Relaxed surfaces of RuTiO4 (Cmmm)

Miller indices refer to the conventional cell with roughly a = 6.4 Å, b = 6.5 Å, c = 3.0 Å. A slab's termination, or an adsorbate's site, needn't be the most stable one. Unless it was free, the lattice is the bulk crystal's, which may come from another functional.

A (010) slab with OH added as an adsorbate (HO25Ru6Ti6), relaxed in RPBE with the first 22 atoms held:
38
Lattice="6.1225 0 0 0 6.5576 0 0 0 23.8482" pbc="T T F"
O 1.531 0 6.128
O 4.592 0 6.128
O 0 2.056 7.223
O 3.061 2.056 7.223
O 0 4.502 7.223
O 3.061 4.502 7.223
Ru 0 0 7.265
Ru 3.061 0 7.265
Ti 1.531 3.279 7.535
Ti 4.592 3.279 7.535
O 1.531 0 8.609
O 4.592 0 8.609
O 1.531 3.279 9.357
O 4.592 3.279 9.357
Ti 1.531 0 10.674
Ti 4.592 0 10.674
O 0 1.266 10.674
O 3.061 1.266 10.674
Ru 0 3.279 10.674
Ru 3.061 3.279 10.674
O 0 5.291 10.674
O 3.061 5.291 10.674
O 1.531 3.279 11.851
O 4.592 3.271 11.962
O 1.53 0.01 12.717
O 4.592 0.011 12.72
Ti 4.592 3.287 13.774
O 3.078 4.518 14.049
O 6.105 4.518 14.048
Ru 3.064 0.007 14.057
Ru 6.12 0.006 14.058
O 3.074 2.045 14.094
O 6.11 2.046 14.095
Ti 1.53 3.284 14.376
O 1.53 6.528 15.203
O 4.592 6.542 15.2
O 1.531 3.393 16.185
H 1.539 4.229 16.681
